Relaxed structures from a DFT study of Os on Mo's site in free-standing monolayer 2H-MoS2

They can include metastable forms and reference structures, such as a clean host or a free molecule. Learned potentials proposed many of the starting structures, and made any amorphous part.

A slab (Mo35OsS72, charge -1, net moment 1 μB), relaxed in rev-vdW-DF2:
108
Lattice="19.0201 0 0 -9.5101 16.4719 0 0 0 19" pbc="T T F"
S 3.16 1.812 7.938
S 6.335 1.825 7.932
S 9.498 1.829 7.933
S 12.653 1.833 7.935
S 15.794 1.862 7.927
S -1.593 4.576 7.915
S 1.567 4.56 7.924
S 4.742 4.569 7.937
S 7.914 4.576 7.934
S 11.083 4.581 7.934
S 14.249 4.597 7.934
S -3.167 7.321 7.932
S 0.001 7.311 7.938
S 3.167 7.315 7.934
S 6.335 7.323 7.934
S 9.503 7.327 7.934
S 12.675 7.328 7.933
S -4.741 10.056 7.932
S -1.574 10.058 7.931
S 1.592 10.062 7.933
S 4.76 10.074 7.934
S 7.926 10.079 7.937
S 11.098 10.07 7.932
S -6.306 12.786 7.932
S -3.146 12.796 7.929
S 0.011 12.804 7.932
S 3.178 12.815 7.938
S 6.355 12.84 7.933
S 9.517 12.822 7.937
S -7.818 15.484 7.866
S -4.727 15.539 7.935
S -1.576 15.548 7.932
S 1.579 15.554 7.931
S 4.732 15.56 7.91
S -0.037 1.696 8.03
S 7.947 15.639 7.991
Mo 15.745 0.062 9.501
Mo 4.747 2.733 9.5
Mo 7.916 2.744 9.5
Mo 11.075 2.75 9.5
Mo 1.592 2.755 9.5
Mo 14.228 2.77 9.501
Mo 17.343 2.781 9.501
Mo -3.167 5.497 9.501
Mo -0.01 5.475 9.5
Mo 3.151 5.482 9.5
Mo 6.33 5.49 9.5
Mo 9.498 5.494 9.5
Mo 12.666 5.503 9.5
Mo -4.751 8.233 9.5
Mo -1.581 8.233 9.5
Mo 1.587 8.233 9.5
Mo 4.753 8.239 9.5
Mo 7.92 8.243 9.5
Mo 11.091 8.243 9.5
Mo -6.325 10.966 9.5
Mo -3.155 10.971 9.5
Mo 0.008 10.974 9.5
Mo 3.175 10.982 9.5
Mo 6.341 10.999 9.5
Mo 9.52 10.991 9.5
Mo -7.877 13.713 9.5
Mo -4.721 13.707 9.5
Mo -1.571 13.717 9.5
Mo 1.588 13.727 9.5
Mo 4.761 13.744 9.501
Mo 7.932 13.75 9.5
Os -9.312 16.254 9.5
Mo -6.317 16.438 9.5
Mo -3.158 16.462 9.5
Mo -0.002 16.469 9.5
Mo 3.157 16.463 9.501
S -0.037 1.696 10.97
S 7.947 15.639 11.009
S 3.161 1.812 11.062
S 6.335 1.825 11.068
S 9.498 1.829 11.067
S 12.653 1.834 11.066
S 15.794 1.862 11.074
S -1.593 4.576 11.086
S 1.567 4.56 11.076
S 4.742 4.569 11.062
S 7.913 4.576 11.065
S 11.082 4.581 11.066
S 14.249 4.597 11.067
S -3.167 7.321 11.069
S 0.001 7.311 11.063
S 3.167 7.315 11.066
S 6.335 7.323 11.066
S 9.503 7.327 11.066
S 12.675 7.328 11.067
S -4.742 10.057 11.068
S -1.574 10.058 11.069
S 1.592 10.062 11.068
S 4.76 10.074 11.066
S 7.926 10.079 11.063
S 11.098 10.07 11.068
S -6.306 12.786 11.068
S -3.146 12.796 11.071
S 0.011 12.804 11.069
S 3.178 12.814 11.063
S 6.355 12.839 11.068
S 9.517 12.822 11.064
S -7.818 15.484 11.134
S -4.727 15.539 11.065
S -1.577 15.548 11.068
S 1.578 15.554 11.07
S 4.732 15.56 11.091

A slab (Mo35OsS72, charge -2), relaxed in rev-vdW-DF2:
108
Lattice="19.0201 0 0 -9.5101 16.4719 0 0 0 19" pbc="T T F"
S 3.2 1.836 7.934
S 6.352 1.832 7.934
S 9.51 1.832 7.934
S 12.668 1.832 7.935
S 15.818 1.839 7.935
S -1.578 4.563 7.919
S 1.577 4.563 7.918
S 4.756 4.59 7.934
S 7.925 4.582 7.935
S 11.095 4.582 7.935
S 14.263 4.591 7.935
S -3.164 7.317 7.933
S 0 7.308 7.938
S 3.164 7.317 7.933
S 6.339 7.331 7.934
S 9.51 7.333 7.935
S 12.681 7.332 7.935
S -4.746 10.065 7.931
S -1.58 10.057 7.931
S 1.582 10.058 7.931
S 4.746 10.066 7.931
S 7.924 10.085 7.938
S 11.097 10.084 7.937
S -6.323 12.813 7.931
S -3.156 12.801 7.933
S 0.001 12.801 7.931
S 3.158 12.802 7.934
S 6.326 12.815 7.932
S 9.51 12.838 7.941
S -4.709 15.541 7.913
S -1.574 15.549 7.93
S 1.574 15.55 7.931
S 4.71 15.542 7.912
S -7.839 15.561 7.92
S 7.84 15.567 7.924
S -0.001 1.644 8.059
Mo 3.285 0.019 9.499
Mo 15.732 0.024 9.5
Mo 1.642 2.766 9.5
Mo 4.771 2.761 9.499
Mo 7.931 2.751 9.499
Mo 11.088 2.751 9.5
Mo 14.247 2.763 9.5
Mo 17.375 2.766 9.5
Mo -3.155 5.49 9.5
Mo 0 5.471 9.5
Mo 3.154 5.489 9.499
Mo 6.341 5.502 9.499
Mo 9.51 5.498 9.499
Mo 12.679 5.503 9.5
Mo -4.748 8.238 9.5
Mo -1.582 8.232 9.5
Mo 1.583 8.232 9.5
Mo 4.749 8.239 9.499
Mo 7.923 8.251 9.499
Mo 11.097 8.251 9.499
Mo -6.324 10.982 9.499
Mo -3.16 10.972 9.499
Mo 0 10.971 9.5
Mo 3.162 10.972 9.5
Mo 6.324 10.983 9.5
Mo 9.511 11.004 9.499
Mo -7.883 13.743 9.499
Mo -4.732 13.726 9.499
Mo -1.575 13.72 9.499
Mo 1.577 13.721 9.5
Mo 4.735 13.727 9.5
Mo 7.886 13.746 9.5
Os 9.513 16.154 9.5
Mo -3.153 16.457 9.499
Mo 0.001 16.469 9.499
Mo 3.153 16.457 9.5
S -0.001 1.644 10.94
S 3.2 1.835 11.064
S 6.352 1.832 11.064
S 9.51 1.832 11.065
S 12.667 1.832 11.064
S 15.818 1.839 11.066
S -1.578 4.563 11.081
S 1.578 4.563 11.081
S 4.756 4.59 11.064
S 7.925 4.582 11.063
S 11.095 4.583 11.064
S 14.262 4.592 11.065
S -3.164 7.317 11.067
S 0 7.308 11.061
S 3.165 7.316 11.066
S 6.339 7.331 11.064
S 9.51 7.333 11.063
S 12.681 7.332 11.064
S -4.746 10.065 11.068
S -1.581 10.057 11.068
S 1.582 10.058 11.068
S 4.747 10.065 11.068
S 7.924 10.085 11.061
S 11.097 10.084 11.062
S -6.323 12.813 11.067
S -3.156 12.801 11.065
S 0.001 12.801 11.068
S 3.158 12.802 11.065
S 6.326 12.815 11.068
S 9.51 12.837 11.058
S -4.709 15.541 11.085
S -1.574 15.55 11.068
S 1.574 15.55 11.069
S 4.709 15.542 11.088
S -7.839 15.561 11.078
S 7.84 15.567 11.076
